Relaxed structures: P4/nmm LaSF(001) on Fm-3m MgO(100)

5 cells of LaSF(001) on 9 of MgO(100), with [2-10] along [011]; the film is strained by −1.7% and −1.7% in the plane and +1.9% along its normal. The learned potential PET-MAD placed the film on the substrate, for up to three pairs of terminations. DFT then relaxed up to 6 Å on each side of the interface, with the rest of the substrate held and the rest of the film rigid, and the same atoms of each slab alone.

The interface (30 F, 30 La, 81 Mg, 81 O and 30 S atoms), relaxed in r2SCAN+rVV10:
252
Lattice="8.8772 0 0 0 8.8772 0 0 0 53.76" pbc="T T F"
Mg 2.956 0 7.405
Mg 5.915 0 7.405
Mg 8.875 0 7.405
O 1.477 1.479 7.389
O 4.436 1.479 7.389
O 7.396 1.479 7.389
Mg 2.956 2.959 7.405
Mg 5.915 2.959 7.405
Mg 8.875 2.959 7.405
O 1.477 4.438 7.389
O 4.436 4.438 7.389
O 7.396 4.438 7.389
Mg 2.956 5.918 7.405
Mg 5.915 5.918 7.405
Mg 8.875 5.918 7.405
O 1.477 7.397 7.389
O 4.436 7.397 7.389
O 7.396 7.397 7.389
O 2.956 -0.001 9.512
O 5.915 -0.001 9.512
O 8.874 -0.001 9.512
Mg 1.477 1.479 9.493
Mg 4.436 1.479 9.493
Mg 7.395 1.479 9.493
O 2.956 2.958 9.512
O 5.915 2.958 9.512
O 8.874 2.958 9.512
Mg 1.477 4.439 9.493
Mg 4.436 4.439 9.493
Mg 7.395 4.439 9.493
O 2.956 5.918 9.512
O 5.915 5.918 9.512
O 8.874 5.918 9.512
Mg 1.477 7.397 9.493
Mg 4.436 7.397 9.493
Mg 7.395 7.397 9.493
Mg 2.957 0 11.588
Mg 5.916 0 11.588
Mg 8.875 0 11.588
O 1.478 1.479 11.605
O 4.437 1.479 11.605
O 7.396 1.479 11.605
Mg 2.957 2.959 11.588
Mg 5.916 2.959 11.588
Mg 8.875 2.959 11.588
O 1.478 4.438 11.605
O 4.437 4.438 11.605
O 7.396 4.438 11.605
Mg 2.957 5.918 11.588
Mg 5.916 5.918 11.588
Mg 8.875 5.918 11.588
O 1.478 7.397 11.605
O 4.437 7.397 11.605
O 7.396 7.397 11.605
O 0 0 13.688
O 2.959 0 13.688
O 5.918 0 13.688
Mg 1.48 1.48 13.688
Mg 4.439 1.48 13.688
Mg 7.398 1.48 13.688
O 0 2.959 13.688
O 2.959 2.959 13.688
O 5.918 2.959 13.688
Mg 1.48 4.439 13.688
Mg 4.439 4.439 13.688
Mg 7.398 4.439 13.688
O 0 5.918 13.688
O 2.959 5.918 13.688
O 5.918 5.918 13.688
Mg 1.48 7.398 13.688
Mg 4.439 7.398 13.688
Mg 7.398 7.398 13.688
Mg 0 0 15.78
Mg 2.959 0 15.78
Mg 5.918 0 15.78
O 1.48 1.48 15.78
O 4.439 1.48 15.78
O 7.398 1.48 15.78
Mg 0 2.959 15.78
Mg 2.959 2.959 15.78
Mg 5.918 2.959 15.78
O 1.48 4.439 15.78
O 4.439 4.439 15.78
O 7.398 4.439 15.78
Mg 0 5.918 15.78
Mg 2.959 5.918 15.78
Mg 5.918 5.918 15.78
O 1.48 7.398 15.78
O 4.439 7.398 15.78
O 7.398 7.398 15.78
O 0 0 17.873
O 2.959 0 17.873
O 5.918 0 17.873
Mg 1.48 1.48 17.873
Mg 4.439 1.48 17.873
Mg 7.398 1.48 17.873
O 0 2.959 17.873
O 2.959 2.959 17.873
O 5.918 2.959 17.873
Mg 1.48 4.439 17.873
Mg 4.439 4.439 17.873
Mg 7.398 4.439 17.873
O 0 5.918 17.873
O 2.959 5.918 17.873
O 5.918 5.918 17.873
Mg 1.48 7.398 17.873
Mg 4.439 7.398 17.873
Mg 7.398 7.398 17.873
Mg 2.959 0.002 19.97
Mg 5.92 0.001 19.97
O 1.479 1.478 19.972
O 4.44 1.48 19.974
O 7.396 1.48 19.972
Mg 0 2.959 19.967
Mg 2.96 2.957 19.975
Mg 5.917 2.961 19.975
O 1.481 4.438 19.973
O 4.436 4.438 19.974
O 7.398 4.44 19.973
Mg 0.002 5.919 19.975
Mg 2.957 5.918 19.97
Mg 5.919 5.915 19.97
O 1.479 7.4 19.974
O 4.439 7.398 19.969
O 7.398 7.396 19.974
Mg 8.875 8.876 19.974
O 0.001 2.96 22.044
O 2.96 0.007 22.066
O 5.924 0.002 22.065
Mg 1.48 1.474 22.072
Mg 4.445 1.487 22.082
Mg 7.391 1.482 22.072
O 2.968 2.951 22.085
O 5.908 2.965 22.085
Mg 1.485 4.439 22.075
Mg 4.431 4.43 22.081
Mg 7.4 4.444 22.074
O 0.006 5.927 22.087
O 2.951 5.919 22.063
O 5.92 5.911 22.062
Mg 1.471 7.404 22.082
Mg 4.439 7.399 22.052
Mg 7.405 7.39 22.082
O 8.87 8.867 22.083
Mg 2.973 -0.001 24.142
Mg 0.002 2.958 24.081
Mg 2.959 5.934 24.132
Mg 5.903 5.914 24.13
O 4.442 7.397 24.096
Mg 5.923 8.864 24.14
Mg 8.857 0.016 24.205
O 1.463 1.47 24.161
O 7.392 1.498 24.16
Mg 2.942 2.941 24.218
Mg 5.932 2.979 24.218
O 1.489 4.425 24.171
O 7.413 4.443 24.17
O 4.413 4.453 24.238
Mg 0.017 5.903 24.23
O 4.462 1.466 24.271
O 1.491 7.423 24.255
O 7.382 7.374 24.252
S 0.736 5.652 27.148
S 7.911 0.322 27.152
S 2.554 2.142 27.151
S 6.103 3.843 27.15
S 4.318 7.425 27.171
La 5.196 1.222 28.029
La 3.449 4.755 28.048
La 6.999 6.554 28.041
La 1.655 8.301 28.037
La 8.76 2.99 28.101
F 3.43 0.335 29.665
F 0.783 1.212 29.676
F 6.983 2.092 29.676
F 4.326 2.989 29.679
F 1.662 3.887 29.678
F 7.867 4.768 29.678
F 5.219 5.644 29.666
F 2.538 6.533 29.667
F 8.764 7.426 29.679
F 6.106 8.322 29.664
La 7.874 0.323 31.29
La 2.552 2.101 31.292
La 6.096 3.877 31.293
La 0.773 5.656 31.295
La 4.324 7.429 31.275
S 5.212 1.214 32.145
S 8.762 2.989 32.145
S 3.436 4.765 32.145
S 6.987 6.54 32.145
S 1.661 8.316 32.145
S 7.875 0.326 34.255
S 2.548 2.101 34.255
S 6.099 3.877 34.255
S 0.773 5.652 34.255
S 4.324 7.428 34.255
La 5.21 1.213 35.114
La 8.761 2.988 35.114
La 3.434 4.764 35.114
La 6.985 6.539 35.114
La 1.659 8.315 35.114
F 3.435 0.326 36.733
F 0.772 1.213 36.732
F 6.986 2.101 36.733
F 4.323 2.989 36.732
F 1.66 3.877 36.733
F 7.874 4.764 36.732
F 5.21 5.652 36.733
F 2.547 6.54 36.732
F 8.761 7.427 36.733
F 6.098 8.315 36.732
La 7.874 0.326 38.351
La 2.547 2.102 38.351
La 6.098 3.877 38.351
La 0.772 5.652 38.351
La 4.323 7.428 38.351
S 5.212 1.214 39.209
S 8.762 2.989 39.209
S 3.436 4.765 39.209
S 6.987 6.54 39.209
S 1.661 8.316 39.209
S 7.875 0.326 41.319
S 2.548 2.101 41.319
S 6.099 3.877 41.319
S 0.773 5.652 41.319
S 4.324 7.428 41.319
La 5.213 1.211 42.177
La 8.764 2.986 42.177
La 3.437 4.762 42.177
La 6.988 6.537 42.177
La 1.662 8.313 42.177
F 3.442 0.323 43.809
F 0.774 1.209 43.81
F 6.993 2.098 43.809
F 4.325 2.984 43.81
F 1.667 3.874 43.809
F 7.876 4.76 43.81
F 5.218 5.649 43.809
F 2.55 6.535 43.81
F 8.768 7.425 43.809
F 6.101 8.311 43.81
La 7.878 0.324 45.452
La 2.552 2.099 45.452
La 6.103 3.875 45.452
La 0.777 5.65 45.452
La 4.328 7.426 45.452
S 5.217 1.215 46.383
S 8.768 2.99 46.383
S 3.442 4.766 46.383
S 6.993 6.541 46.383
S 1.666 8.317 46.383

The strained slab of P4/nmm LaSF(001) alone (30 F, 30 La and 30 S atoms), relaxed in r2SCAN+rVV10:
90
Lattice="8.8772 0 0 0 8.8772 0 0 0 33.6" pbc="T T F"
S 7.868 0.33 7.176
S 2.542 2.105 7.176
S 6.093 3.881 7.176
S 0.767 5.656 7.176
S 4.318 7.432 7.176
La 5.205 1.217 8.111
La 8.756 2.993 8.111
La 3.43 4.768 8.111
La 6.98 6.544 8.111
La 1.654 8.319 8.111
F 3.43 0.329 9.732
F 0.767 1.217 9.732
F 6.981 2.104 9.732
F 4.318 2.993 9.732
F 1.655 3.88 9.732
F 7.869 4.768 9.732
F 5.205 5.655 9.732
F 2.542 6.544 9.732
F 8.756 7.431 9.732
F 6.093 8.319 9.732
La 7.868 0.329 11.353
La 2.542 2.105 11.353
La 6.093 3.88 11.353
La 0.767 5.656 11.353
La 4.318 7.431 11.353
S 5.205 1.218 12.213
S 8.756 2.993 12.213
S 3.43 4.768 12.213
S 6.981 6.544 12.213
S 1.654 8.319 12.213
S 7.868 0.33 14.323
S 2.542 2.105 14.323
S 6.093 3.88 14.323
S 0.766 5.656 14.323
S 4.317 7.431 14.323
La 5.204 1.216 15.182
La 8.755 2.992 15.182
La 3.428 4.767 15.182
La 6.979 6.543 15.182
La 1.653 8.318 15.182
F 3.429 0.329 16.801
F 0.765 1.217 16.8
F 6.979 2.105 16.801
F 4.316 2.993 16.8
F 1.653 3.88 16.801
F 7.867 4.768 16.8
F 5.204 5.656 16.801
F 2.541 6.543 16.8
F 8.755 7.431 16.801
F 6.092 8.319 16.8
La 7.867 0.33 18.419
La 2.541 2.105 18.419
La 6.092 3.881 18.419
La 0.766 5.656 18.419
La 4.317 7.431 18.419
S 5.205 1.218 19.277
S 8.756 2.993 19.277
S 3.43 4.768 19.277
S 6.981 6.544 19.277
S 1.654 8.319 19.277
S 7.868 0.33 21.387
S 2.542 2.105 21.387
S 6.093 3.88 21.387
S 0.766 5.656 21.387
S 4.317 7.431 21.387
La 5.206 1.215 22.245
La 8.757 2.99 22.245
La 3.431 4.766 22.245
La 6.982 6.541 22.245
La 1.655 8.316 22.245
F 3.436 0.326 23.877
F 0.768 1.213 23.878
F 6.987 2.102 23.877
F 4.319 2.988 23.878
F 1.66 3.877 23.877
F 7.87 4.763 23.878
F 5.211 5.653 23.877
F 2.543 6.539 23.878
F 8.762 7.428 23.877
F 6.094 8.314 23.878
La 7.872 0.327 25.52
La 2.546 2.103 25.52
La 6.097 3.878 25.52
La 0.77 5.654 25.52
La 4.321 7.429 25.52
S 5.211 1.219 26.451
S 8.762 2.994 26.451
S 3.435 4.769 26.451
S 6.986 6.545 26.451
S 1.66 8.32 26.451
